Relaxed structures from a DFT study of these cases:
- an In vacancy with added 2 H near the interface of amorphous Al2O3 on amorphous In3GaZn2O8
- an In vacancy near the interface of amorphous Al2O3 on amorphous In3GaZn2O8

They can include metastable forms and reference structures, such as a clean host or a free molecule. Learned potentials proposed many of the starting structures, and made any amorphous part.

A periodic cell (Al52Ga10H2In29O158Zn20, charge +4, net moment 1 μB), relaxed in r2SCAN:
271
Lattice="11 0 0 0 11 0 0 0 26.1985" pbc="T T T"
O 7.526 9.523 0.25
O 0.295 10.089 0.255
In 8.22 3.576 0.423
O 5.515 7.188 0.59
In 2.553 3.796 0.669
Zn 6.935 0.284 0.832
Zn 3.575 0.387 0.785
O 9.22 5.226 1.038
Ga 5.716 5.315 1.066
In 3.456 7.499 1.125
In 9.377 9.137 1.074
O 5.979 3.252 1.173
O 1.309 7.769 1.181
In 0.087 6.069 1.442
O 3.844 5.261 1.454
O 9.173 2.288 1.727
Zn 0.033 2.526 1.663
O 3.255 9.719 1.752
O 3.282 2.087 1.938
Zn 1.323 9.723 1.988
O 1.033 4.061 2.315
O 5.829 0.191 2.446
O 9.437 7.544 2.422
O 0.851 0.855 2.546
O 8.82 10.576 2.551
Zn 8.441 5.799 2.724
In 5.317 2.197 2.816
O 6.509 5.681 2.784
O 3.915 7.311 3.201
Ga 10.303 0.174 3.442
Zn 4.06 5.237 3.447
Ga 2.309 1.587 3.484
Zn 8.841 2.806 3.532
In 4.25 9.509 3.586
O 0.545 6.573 3.673
O 0.205 9.511 3.655
O 7.144 2.049 3.983
O 9.414 4.568 4.053
Ga 10.176 7.805 4.129
In 7.234 10.752 4.107
O 6.125 8.985 4.21
O 3.489 0.405 4.311
O 4.669 3.583 4.264
Zn 2.292 7.178 4.329
In 0.616 4.497 4.368
O 10.048 1.566 4.583
In 6.356 6.949 4.552
O 1.746 2.618 4.922
O 2.611 5.339 4.884
O 8.503 7.177 5.017
O 2.888 8.795 5.256
Zn 1.126 9.584 5.386
O 8.79 10.215 5.557
In 6.286 2.959 5.657
O 6.802 5.072 5.808
O 10.806 8.169 5.946
O 6.289 0.526 5.96
Zn 4.268 0.518 6.059
In 8.917 5.094 6.065
In 3.154 3.886 6.173
O 5.054 7.028 6.213
In 9.146 1.085 6.396
O 0.054 4.869 6.395
Zn 1.146 1.623 6.535
O 4.513 2.371 6.659
O 8.091 2.989 6.807
In 8.818 8.466 6.8
O 1.202 10.701 6.925
Zn 0.348 6.62 7.078
In 3.799 8.314 7.133
Zn 5.763 5.672 7.348
O 10.556 1.989 7.554
O 9.284 6.512 7.691
O 4.306 10.342 7.741
O 2.125 2.855 7.777
O 1.744 7.779 7.937
In 6.422 10.812 7.919
O 7.127 8.846 7.962
O 4.199 4.701 8.093
Ga 0.92 9.478 8.236
O 8.383 0.488 8.358
In 4.059 2.59 8.707
In 8.009 2.553 8.848
O 10.163 9.232 8.854
O 6.023 1.734 8.998
In 0.383 3.134 9.016
Zn 8.539 5.665 9.244
O 6.503 5.872 9.178
O 4.305 7.949 9.251
O 9.381 3.947 9.694
In 6.483 7.996 9.738
Zn 2.248 7.501 9.902
O 1.829 9.696 9.877
In 3.994 10.053 9.95
O 3.306 1.129 10.082
In 4.578 5.401 10.092
In 9.306 0.02 10.151
Ga 10.12 8.069 10.337
O 10.785 1.462 10.376
Zn 1.419 0.519 10.461
O 1.774 3.615 10.51
O 8.459 7.256 10.481
O 0.432 6.871 10.603
O 6.089 9.931 10.6
O 4.62 3.376 10.755
O 8.023 1.665 10.897
Zn 6.04 1.898 10.989
O 3.027 6.236 11.138
Ga 3.038 2.536 11.466
O 9.962 9.563 11.531
O 5.952 6.537 11.682
In 9.373 2.921 11.844
In 1.301 5.27 11.79
Zn 8.098 6.311 12.142
O 3.813 9.566 12.052
O 2.013 1.036 12.308
O 8.022 4.491 12.526
O 10.897 3.969 12.647
Zn 5.544 10.333 12.563
O 5.353 1.276 12.671
O 5.117 6.747 12.78
O 2.931 3.654 13.039
In 2.219 9.801 13.157
O 9.963 1.271 13.279
Ga 9.908 9.062 13.291
O 8.558 7.766 13.355
O 5.339 7.879 13.385
Ga 0.741 1.359 13.577
O 0.657 8.421 13.621
H 2.263 3.262 13.668
O 1.108 5.696 13.973
Ga 5.93 2.124 14.157
O 5.797 3.969 14.185
Al 7.647 4.248 14.237
Zn 4.017 4.538 14.313
Al 0.115 4.276 14.434
O 7.737 2.433 14.474
O 1.101 2.775 14.648
O 6.163 10.231 14.575
O 1.3 10.9 14.611
In 7.155 8.389 14.701
O 9.423 4.546 14.945
Al 0.785 7.147 14.856
O 9.407 9.916 14.858
In 9.14 1.074 15.213
H 4.12 9.769 15.197
O 7.324 5.831 15.28
O 3.28 9.313 15.407
O 5.257 1.549 15.844
O 4.093 5.869 15.758
O 10.228 7.258 15.751
Al 9.013 5.954 15.963
O 2.027 7.062 16.081
Al 3.748 7.641 16.13
O 5.63 7.697 16.063
Al 6.135 0.025 16.195
O 3.094 3.588 16.231
Al 9.804 8.946 16.326
Al 1.853 10.531 16.266
O 0.696 4.479 16.399
Al 5.835 5.856 16.366
Al 1.304 2.703 16.482
O 10.406 2.143 16.615
Al 2.355 5.253 16.556
O 7.79 0.372 16.73
O 8.123 8.439 16.672
O 2.111 1.165 16.819
Al 4.572 2.858 16.917
O 0.351 9.676 16.895
O 5.754 4.2 17.141
O 5.474 9.848 17.348
Al 9.598 3.477 17.431
O 8.852 5.103 17.489
Al 6.585 8.283 17.566
O 7.941 2.836 17.854
O 3.858 7.779 17.938
O 6.631 6.396 17.982
O 2.633 10.204 18.029
Al 7.217 4.463 18.156
Al 7.853 1.159 18.341
O 2.45 5.367 18.33
O 4.229 2.06 18.424
Al 4.139 9.448 18.442
O 1.415 2.716 18.588
Al 2.547 1.181 18.665
Al 0.854 9.637 18.656
Al 2.697 6.965 19.015
O 10.181 3.506 19.131
O 6.429 0.562 19.167
Al 1.184 4.422 19.241
O 1.33 8.02 19.151
O 10.166 9.135 19.241
O 9.339 0.862 19.276
O 6.812 8.564 19.288
O 0.884 0.299 19.406
Al 10.885 1.868 19.449
O 0.045 5.76 19.432
Al 7.206 6.814 19.739
O 7.51 4.769 19.883
Al 10.662 7.468 19.909
Al 5.072 1.569 19.98
Al 9.429 5.058 19.973
O 8.933 6.836 19.995
O 4.516 9.382 20.179
O 3.344 0.889 20.334
Al 9.436 10.362 20.254
Al 6.352 10.008 20.374
O 3.429 6.769 20.584
O 1.881 4.325 20.925
O 5.918 6.407 20.892
O 5.91 2.861 20.965
O 0.486 1.967 21.149
O 7.954 10.272 21.098
Al 0.966 0.25 21.43
O 5.532 0.406 21.401
Al 6.103 4.652 21.376
Al 4.827 7.766 21.395
O 2.048 9.853 21.467
Al 3.766 10.512 21.509
O 9.848 4.661 21.634
O 0.138 7.465 21.616
Al 2.946 5.53 21.735
O 10.42 10.465 21.675
O 6.17 8.827 21.978
Al 1.338 3.112 22.124
O 4.353 4.583 22.244
Al 6.501 1.704 22.34
Al 1.668 8.215 22.403
Al 0.081 5.81 22.56
O 3.579 8.353 22.589
O 8.16 2.338 22.71
Al 7.542 9.63 22.706
O 7.167 4.895 22.845
O 1.854 6.35 22.834
O 2.735 2.44 23.014
Al 8.806 4.154 23
O 0.988 0.482 23.327
O 0.61 4.083 23.349
O 3.934 10.954 23.305
Al 10.462 10.098 23.406
Al 4.115 3.406 23.548
O 8.99 8.975 23.474
O 6.982 0.13 23.574
O 5.561 2.408 23.706
O 9.755 5.934 23.755
Al 2.588 0.881 23.887
O 4.988 6.532 23.949
O 0.733 8.883 23.861
Al 6.51 5.822 24.236
Al 4.093 7.967 24.231
Al 8.552 1.592 24.299
Al 9.207 7.439 24.422
Al 5.367 10.859 24.373
O 9.842 0.394 24.576
O 9.326 3.404 24.626
O 7.506 7.184 24.835
O 5.329 9.152 24.833
Al 0.056 3.88 24.998
O 3.974 3.42 25.322
O 2.766 8.06 25.361
Al 0.474 0.641 25.473
O 2.28 0.598 25.554
Al 5.658 2.624 25.617
O 6.536 4.665 25.579
Al 0.978 8.44 25.635
O 7.434 1.833 25.672
O 10.236 7.792 25.799
Al 6.498 8.265 25.837
O 5.144 0.814 25.857
O 0.448 2.376 25.906
O 0.995 4.996 25.987

A periodic cell (Al52Ga10H2In29O158Zn20, charge +3), relaxed in r2SCAN:
271
Lattice="11 0 0 0 11 0 0 0 26.1985" pbc="T T T"
O 0.309 10.09 0.223
O 7.519 9.504 0.256
In 8.241 3.552 0.386
In 2.553 3.802 0.638
O 5.537 7.18 0.623
Zn 6.901 0.267 0.8
Zn 3.573 0.392 0.776
O 9.218 5.213 1.026
Ga 5.724 5.298 1.053
In 3.469 7.495 1.117
In 9.383 9.141 1.058
O 5.971 3.247 1.163
O 1.318 7.767 1.178
O 3.848 5.257 1.444
In 0.081 6.074 1.408
Zn 0.052 2.52 1.605
O 9.192 2.281 1.713
O 3.267 9.72 1.743
O 3.294 2.098 1.926
Zn 1.334 9.732 1.954
O 1.04 4.057 2.292
O 5.829 0.183 2.441
O 9.437 7.543 2.417
O 0.871 0.862 2.515
O 8.837 10.57 2.547
Zn 8.448 5.787 2.706
In 5.324 2.194 2.803
O 6.516 5.66 2.783
O 3.937 7.317 3.193
Ga 10.33 0.186 3.401
Zn 4.085 5.24 3.432
Ga 2.317 1.602 3.462
Zn 8.864 2.812 3.51
O 0.221 9.52 3.634
In 4.274 9.523 3.566
O 0.567 6.585 3.656
O 7.164 2.057 3.949
O 9.432 4.572 4.037
Ga 10.192 7.81 4.114
In 7.259 10.758 4.083
O 6.148 8.99 4.191
O 3.485 0.412 4.295
O 4.681 3.579 4.257
In 0.642 4.511 4.335
Zn 2.313 7.189 4.309
In 6.385 6.956 4.525
O 10.07 1.559 4.561
O 1.762 2.633 4.901
O 2.644 5.353 4.878
O 8.524 7.186 5.019
O 2.911 8.809 5.241
Zn 1.148 9.596 5.363
In 6.313 2.964 5.628
O 8.766 10.215 5.59
O 6.835 5.073 5.776
O 6.277 0.536 5.894
O 10.828 8.188 5.925
Zn 4.267 0.555 6.034
In 8.952 5.092 6.052
In 3.176 3.887 6.158
O 5.101 7.058 6.201
O 0.092 4.895 6.35
In 9.209 1.084 6.385
Zn 1.161 1.655 6.521
O 4.548 2.394 6.661
O 8.107 2.97 6.781
In 8.848 8.454 6.81
O 1.18 10.73 6.895
Zn 0.391 6.639 7.046
In 3.834 8.332 7.113
Zn 5.799 5.679 7.308
O 10.575 2.064 7.532
O 9.347 6.51 7.673
O 4.351 10.364 7.697
O 2.159 2.849 7.757
In 6.485 10.814 7.823
O 1.785 7.813 7.904
O 7.178 8.861 8.021
O 4.253 4.718 8.113
Ga 0.967 9.519 8.228
O 8.446 0.466 8.336
In 4.064 2.585 8.714
In 8.038 2.519 8.826
O 10.243 9.206 8.889
O 6.05 1.681 8.956
In 0.421 3.097 9.065
O 6.615 5.905 9.091
Zn 8.626 5.652 9.234
O 4.33 8.02 9.257
O 9.373 3.904 9.694
In 6.548 7.996 9.797
O 1.919 9.736 9.844
Zn 2.324 7.622 9.871
In 4.07 10.133 9.893
O 3.379 1.143 10.131
In 4.801 5.329 10.08
In 9.394 10.984 10.13
O 10.875 1.407 10.354
O 1.881 3.693 10.415
Ga 10.236 8.044 10.393
O 8.581 7.22 10.481
Zn 1.521 0.513 10.612
O 0.627 6.901 10.645
O 4.719 3.355 10.71
O 6.068 9.911 10.708
O 8.037 1.577 10.868
Zn 6.057 1.844 10.954
O 3.205 6.307 11.15
O 6.048 6.509 11.549
Ga 3.099 2.658 11.569
O 10.003 9.542 11.554
In 1.409 5.222 11.839
In 9.262 2.881 11.888
H 3.731 6.624 11.911
O 3.716 9.524 12.111
Zn 8.102 6.299 12.152
O 2.12 1.157 12.389
H 4.295 8.767 12.43
O 10.831 4.002 12.467
O 7.963 4.472 12.553
Zn 5.778 10.431 12.603
O 5.325 1.313 12.652
O 2.895 3.983 12.843
O 5.288 6.665 12.794
O 5.394 8.001 13.222
O 10.017 1.373 13.288
Ga 9.912 9.056 13.331
O 8.562 7.754 13.364
In 2.293 9.787 13.526
Ga 0.817 1.511 13.621
O 0.658 8.423 13.694
O 0.946 5.715 14
Ga 5.894 2.122 14.179
Al 10.966 4.277 14.197
O 5.699 3.949 14.258
Al 7.546 4.249 14.262
O 7.715 2.43 14.431
Zn 3.829 4.42 14.373
O 6.312 10.291 14.502
In 7.037 8.311 14.645
O 1.201 0.029 14.673
O 0.922 2.921 14.761
Al 0.718 7.148 14.936
O 9.424 9.958 14.859
O 9.399 4.568 14.959
In 9.148 1.093 15.221
O 7.264 5.819 15.29
O 3.011 9.265 15.475
O 5.219 1.526 15.84
O 4.004 5.861 15.779
O 10.158 7.284 15.787
Al 8.947 5.984 15.972
O 5.544 7.689 16.047
Al 3.624 7.675 16.126
O 1.911 6.937 16.184
Al 6.109 10.994 16.153
O 3.026 3.566 16.253
Al 9.735 8.982 16.335
Al 1.84 10.493 16.296
Al 5.737 5.848 16.364
Al 1.213 2.65 16.542
O 8.047 8.45 16.623
O 7.758 0.385 16.717
O 10.368 2.076 16.692
Al 2.308 5.205 16.669
O 2.087 1.147 16.848
Al 4.533 2.838 16.918
O 0.293 9.683 16.931
O 0.618 4.362 16.959
O 5.717 4.182 17.151
O 5.451 9.852 17.34
Al 9.726 3.565 17.427
O 8.84 5.141 17.502
Al 6.524 8.279 17.535
O 7.992 2.866 17.826
O 3.803 7.798 17.939
O 6.585 6.397 17.965
Al 7.217 4.45 18.123
O 2.592 10.223 18.107
Al 7.86 1.192 18.312
O 4.21 2.035 18.424
O 2.51 5.347 18.418
Al 4.111 9.458 18.427
Al 2.527 1.15 18.692
O 1.403 2.615 18.712
Al 0.804 9.627 18.677
Al 2.663 6.975 19.024
Al 1.091 4.405 19.113
O 6.439 0.58 19.171
O 10.176 3.509 19.185
O 1.294 8.023 19.188
O 9.309 0.87 19.307
O 6.779 8.563 19.266
O 10.114 9.118 19.259
O 0.002 5.779 19.438
O 0.819 0.243 19.5
Al 10.862 1.856 19.5
Al 7.172 6.813 19.711
O 7.471 4.765 19.866
Al 10.62 7.464 19.927
Al 5.061 1.564 19.964
Al 9.4 5.061 19.98
O 8.886 6.835 20.03
O 4.504 9.39 20.176
Al 6.349 10.015 20.347
Al 9.427 10.368 20.265
O 3.338 0.886 20.357
O 3.404 6.8 20.59
O 1.818 4.333 20.887
O 5.894 6.415 20.885
O 5.882 2.864 20.957
O 7.94 10.25 21.102
O 0.43 1.931 21.224
Al 6.086 4.66 21.342
O 5.531 0.403 21.403
Al 4.801 7.781 21.361
Al 0.93 0.222 21.455
O 2.045 9.855 21.53
Al 3.76 10.516 21.509
O 9.806 4.663 21.647
O 0.111 7.458 21.634
Al 2.907 5.515 21.681
O 10.39 10.433 21.714
O 6.145 8.821 21.985
Al 1.333 3.118 22.086
O 4.327 4.592 22.22
Al 6.471 1.716 22.309
Al 1.662 8.19 22.405
Al 0.072 5.79 22.55
O 3.58 8.327 22.601
O 8.134 2.308 22.691
Al 7.527 9.604 22.697
O 7.146 4.876 22.83
O 1.847 6.335 22.821
O 2.725 2.428 22.994
Al 8.773 4.098 22.978
O 0.613 4.074 23.328
O 3.937 10.947 23.31
O 0.967 0.451 23.413
Al 10.427 10.043 23.428
Al 4.099 3.412 23.521
O 8.959 8.932 23.489
O 6.995 0.114 23.593
O 5.549 2.409 23.693
O 9.792 5.908 23.797
Al 2.596 0.882 23.887
O 0.713 8.844 23.869
O 4.973 6.486 24.039
Al 6.51 5.793 24.231
Al 4.095 7.941 24.229
Al 8.489 1.509 24.267
Al 9.211 7.404 24.434
Al 5.367 10.837 24.368
O 9.796 0.348 24.578
O 9.304 3.381 24.602
O 7.51 7.145 24.849
O 5.334 9.131 24.835
Al 0.031 3.888 24.959
O 3.97 3.421 25.303
Al 0.478 0.639 25.387
O 2.772 8.061 25.364
O 2.295 0.633 25.562
Al 5.654 2.628 25.598
O 6.546 4.63 25.57
Al 0.982 8.433 25.631
O 7.42 1.817 25.668
O 5.146 0.804 25.847
O 10.234 7.777 25.819
Al 6.502 8.238 25.832
O 0.428 2.372 25.858
O 0.984 4.988 25.969

A periodic cell (Al52Ga10H2In29O158Zn20, charge +3), relaxed in r2SCAN:
271
Lattice="11 0 0 0 11 0 0 0 26.1985" pbc="T T T"
O 0.322 10.081 0.222
O 7.53 9.496 0.255
In 8.249 3.543 0.394
In 2.554 3.774 0.646
O 5.545 7.167 0.636
Zn 6.928 0.262 0.809
Zn 3.591 0.366 0.779
O 9.217 5.2 1.046
Ga 5.727 5.281 1.067
In 3.472 7.471 1.122
In 9.394 9.136 1.059
O 5.974 3.228 1.171
O 1.321 7.754 1.185
O 3.848 5.236 1.447
In 0.08 6.059 1.41
Zn 0.053 2.477 1.613
O 9.191 2.258 1.712
O 3.271 9.698 1.747
O 3.292 2.07 1.927
Zn 1.336 9.727 1.959
O 1.042 4.011 2.298
O 5.838 0.149 2.442
O 9.434 7.528 2.403
O 0.864 0.825 2.542
O 8.833 10.558 2.55
Zn 8.441 5.776 2.725
In 5.322 2.162 2.803
O 6.51 5.639 2.799
O 3.944 7.285 3.198
Ga 10.316 0.153 3.44
Zn 4.075 5.197 3.437
Ga 2.317 1.582 3.468
Zn 8.86 2.78 3.509
O 0.554 6.539 3.644
O 0.21 9.482 3.63
In 4.269 9.498 3.572
O 7.16 2.026 3.954
O 9.421 4.538 4.049
Ga 10.188 7.773 4.097
In 7.249 10.731 4.094
O 3.511 0.405 4.288
O 4.675 3.542 4.255
In 0.624 4.466 4.339
Zn 2.304 7.146 4.29
O 6.124 8.97 4.261
O 10.066 1.545 4.584
In 6.351 6.919 4.552
O 1.752 2.595 4.915
O 2.619 5.311 4.868
O 8.511 7.138 4.989
O 2.889 8.772 5.213
Zn 1.131 9.555 5.354
O 8.801 10.195 5.546
In 6.306 2.938 5.632
O 6.811 5.043 5.806
O 6.306 0.543 5.937
O 10.82 8.13 5.916
Zn 4.275 0.579 6.027
In 8.929 5.052 6.061
In 3.14 3.873 6.184
O 5.029 6.954 6.202
In 9.162 1.062 6.395
O 0.077 4.835 6.372
Zn 1.136 1.602 6.521
O 4.544 2.409 6.688
O 8.111 2.954 6.795
In 8.838 8.418 6.753
O 1.186 10.675 6.884
Zn 0.359 6.587 7.059
In 3.813 8.301 7.074
Zn 5.72 5.576 7.337
O 10.569 1.918 7.599
O 4.293 10.356 7.63
O 9.31 6.469 7.676
O 2.128 2.802 7.755
O 7.117 8.769 7.848
O 1.76 7.782 7.901
In 6.434 10.762 7.863
O 4.14 4.725 8.161
Ga 0.921 9.476 8.214
O 8.382 0.438 8.349
In 4.035 2.617 8.748
In 7.961 2.498 8.839
O 10.184 9.2 8.859
O 6.001 1.703 9.005
In 0.401 3.086 9.052
O 6.543 5.734 9.129
Zn 8.601 5.595 9.246
O 4.352 8.064 9.208
In 6.534 7.852 9.602
O 9.347 3.847 9.685
Zn 2.229 7.458 9.825
O 1.82 9.73 9.848
In 3.925 10.123 9.77
O 3.346 1.126 10.139
O 6.09 9.996 10.145
In 9.435 10.989 10.085
In 4.635 5.383 10.187
O 10.841 1.441 10.424
O 1.876 3.615 10.418
O 8.495 7.206 10.439
Ga 10.153 8.021 10.36
Zn 1.478 0.52 10.614
O 0.475 6.827 10.579
H 6.614 10.579 10.711
O 4.685 3.364 10.768
O 7.993 1.529 10.906
Zn 6.042 1.965 11.039
O 3.102 6.367 11.121
O 6.003 6.718 11.51
O 9.93 9.514 11.537
Ga 3.068 2.617 11.585
In 1.474 5.239 11.821
In 9.284 2.874 11.86
H 3.991 8.575 12.049
O 3.721 9.525 12.078
Zn 8.037 6.336 12.159
O 2.111 1.052 12.423
O 10.86 4.008 12.433
O 7.95 4.473 12.511
O 5.312 7.47 12.527
O 5.321 1.256 12.711
O 6.164 8.586 12.791
O 2.857 3.896 12.883
Zn 5.344 10.393 13.073
O 10.01 1.381 13.306
Ga 9.928 9.007 13.312
O 8.701 7.619 13.467
In 2.222 9.805 13.479
Ga 0.808 1.506 13.643
O 0.674 8.406 13.67
O 0.989 5.701 14.02
Ga 5.914 2.112 14.235
O 5.708 3.943 14.213
Al 7.564 4.251 14.233
Al 10.991 4.276 14.159
Zn 3.845 4.436 14.344
O 7.726 2.44 14.461
O 1.16 0.018 14.697
In 7.203 8.46 14.689
O 6.356 10.403 14.715
O 0.924 2.92 14.767
O 9.393 9.912 14.848
O 9.424 4.571 14.915
Al 0.74 7.139 14.932
In 9.154 1.092 15.242
O 7.285 5.801 15.273
O 3.048 9.293 15.413
O 4.037 5.891 15.744
O 10.202 7.283 15.821
O 5.245 1.581 15.918
Al 8.977 5.982 15.924
O 5.594 7.738 15.966
Al 3.657 7.7 16.095
O 1.944 6.97 16.177
Al 6.146 0.081 16.329
O 3.033 3.597 16.254
Al 5.77 5.883 16.321
Al 1.869 10.506 16.291
Al 9.778 8.976 16.359
Al 1.228 2.664 16.546
O 10.384 2.087 16.708
Al 2.316 5.23 16.654
O 8.091 8.475 16.678
O 7.83 0.411 16.799
O 2.116 1.163 16.843
Al 4.536 2.901 16.948
O 0.323 9.697 16.933
O 0.629 4.377 16.97
O 5.733 4.227 17.141
Al 9.751 3.589 17.43
O 5.465 9.857 17.401
O 8.861 5.162 17.471
Al 6.537 8.292 17.538
O 8.014 2.901 17.849
O 6.595 6.435 17.943
O 3.836 7.803 17.916
Al 7.239 4.49 18.103
O 2.615 10.23 18.094
Al 7.908 1.243 18.371
O 4.219 2.084 18.448
O 2.529 5.36 18.405
Al 4.116 9.452 18.452
Al 2.549 1.169 18.693
O 1.423 2.628 18.712
Al 0.831 9.645 18.679
Al 2.689 6.983 19.011
Al 1.106 4.421 19.102
O 6.457 0.613 19.167
O 10.203 3.53 19.189
O 1.326 8.04 19.186
O 6.794 8.572 19.277
O 10.142 9.137 19.26
O 9.341 0.9 19.359
O 0.024 5.798 19.437
O 0.852 0.257 19.502
Al 10.893 1.876 19.513
Al 7.192 6.827 19.711
O 7.488 4.8 19.85
Al 10.644 7.48 19.927
Al 5.079 1.587 19.971
Al 9.42 5.081 19.982
O 8.909 6.854 20.031
O 4.516 9.393 20.192
Al 9.45 10.376 20.277
O 3.364 0.89 20.353
Al 6.366 10.023 20.351
O 3.425 6.806 20.581
O 1.835 4.341 20.883
O 5.913 6.428 20.89
O 5.91 2.88 20.964
O 7.958 10.256 21.104
O 0.457 1.938 21.233
Al 6.103 4.675 21.347
O 5.554 0.417 21.401
Al 4.817 7.79 21.366
Al 0.951 0.228 21.469
O 2.069 9.864 21.539
Al 3.782 10.531 21.513
O 9.822 4.67 21.645
O 0.13 7.469 21.635
Al 2.923 5.524 21.674
O 10.414 10.433 21.723
O 6.155 8.834 21.994
Al 1.357 3.13 22.089
O 4.341 4.601 22.219
Al 6.489 1.727 22.318
Al 1.68 8.194 22.41
Al 0.086 5.795 22.55
O 3.593 8.313 22.611
O 8.153 2.314 22.699
Al 7.542 9.609 22.7
O 7.163 4.881 22.836
O 1.86 6.335 22.818
O 2.746 2.435 22.996
Al 8.795 4.112 22.988
O 0.625 4.076 23.333
O 3.96 10.951 23.312
O 0.991 0.457 23.42
Al 10.439 10.034 23.433
Al 4.116 3.424 23.528
O 8.971 8.928 23.49
O 7.01 0.114 23.598
O 5.565 2.421 23.698
O 9.793 5.906 23.789
Al 2.621 0.889 23.893
O 0.73 8.844 23.874
O 4.98 6.469 24.059
Al 6.521 5.784 24.245
Al 4.104 7.926 24.239
Al 8.507 1.51 24.272
Al 9.215 7.4 24.436
Al 5.385 10.824 24.376
O 9.813 0.344 24.578
O 9.322 3.38 24.612
O 5.341 9.119 24.844
O 7.519 7.138 24.858
Al 0.05 3.872 24.965
O 3.977 3.411 25.309
Al 0.5 0.627 25.382
O 2.779 8.045 25.372
O 2.316 0.621 25.566
Al 5.663 2.619 25.604
O 6.556 4.619 25.582
Al 0.992 8.422 25.637
O 7.434 1.81 25.671
O 10.244 7.769 25.816
Al 6.509 8.227 25.845
O 5.161 0.794 25.851
O 0.449 2.358 25.864
O 0.99 4.976 25.978
